Relaxed crystal structures

NaOsCl6 (R-3), relaxed in r2SCAN+rVV10:
{"group": "R-3", "cell": {"a": 6.226, "c": 17.331}, "sites": [["Na", "3a", 0, 0, 0], ["Os", "3b", 0, 0, 0.5], ["Cl", "18f", 0.0307, 0.3177, 0.4237]]}

LiPCl6 (R-3), relaxed in r2SCAN+rVV10:
{"group": "R-3", "cell": {"a": 5.958, "c": 16.307}, "sites": [["Li", "3a", 0, 0, 0], ["P", "3b", 0, 0, 0.5], ["Cl", "18f", 0.0115, 0.3022, 0.4238]]}

CsPCl6 (R-3), relaxed in r2SCAN+rVV10:
{"group": "R-3", "cell": {"a": 9.169, "c": 8.664}, "sites": [["P", "3a", 0, 0, 0], ["Cs", "3b", 0, 0, 0.5], ["Cl", "18f", 0.0507, 0.2125, 0.1442]]}

MgSeCl6 (R-3), relaxed in r2SCAN+rVV10:
{"group": "R-3", "cell": {"a": 6.112, "c": 16.732}, "sites": [["Mg", "3a", 0, 0, 0], ["Se", "3b", 0, 0, 0.5], ["Cl", "18f", 0.0047, 0.3284, 0.4176]]}

LiICl6 (R-3), relaxed in r2SCAN+rVV10:
{"group": "R-3", "cell": {"a": 6.25, "c": 17.251}, "sites": [["Li", "3a", 0, 0, 0], ["I", "3b", 0, 0, 0.5], ["Cl", "18f", 0.0064, 0.3309, 0.417]]}

LiICl6 (R-3), relaxed in r2SCAN:
{"group": "R-3", "cell": {"a": 6.365, "c": 17.41}, "sites": [["Li", "3a", 0, 0, 0], ["I", "3b", 0, 0, 0.5], ["Cl", "18f", 0.0012, 0.3226, 0.4176]]}

KPCl6 (R-3), relaxed in r2SCAN+rVV10:
{"group": "R-3", "cell": {"a": 9.142, "c": 7.941}, "sites": [["P", "3a", 0, 0, 0], ["K", "3b", 0, 0, 0.5], ["Cl", "18f", 0.0575, 0.2145, 0.1582]]}

LiUCl6 (R-3), relaxed in r2SCAN+rVV10:
{"group": "R-3", "cell": {"a": 6.32, "c": 17.605}, "sites": [["Li", "3a", 0, 0, 0], ["U", "3b", 0, 0, 0.5], ["Cl", "18f", -0.0039, 0.3241, 0.4167]]}

LiAsCl6 (R-3), relaxed in r2SCAN+rVV10:
{"group": "R-3", "cell": {"a": 6.048, "c": 16.612}, "sites": [["Li", "3a", 0, 0, 0], ["As", "3b", 0, 0, 0.5], ["Cl", "18f", 0.0099, 0.3117, 0.4214]]}

LiAtCl6 (R-3), relaxed in r2SCAN+rVV10:
{"group": "R-3", "cell": {"a": 6.305, "c": 17.457}, "sites": [["Li", "3a", 0, 0, 0], ["At", "3b", 0, 0, 0.5], ["Cl", "18f", 0.0041, 0.3335, 0.4162]]}

NaICl6 (R-3), relaxed in r2SCAN+rVV10:
{"group": "R-3", "cell": {"a": 6.426, "c": 17.928}, "sites": [["Na", "3a", 0, 0, 0], ["I", "3b", 0, 0, 0.5], ["Cl", "18f", 0.0288, 0.3317, 0.4205]]}
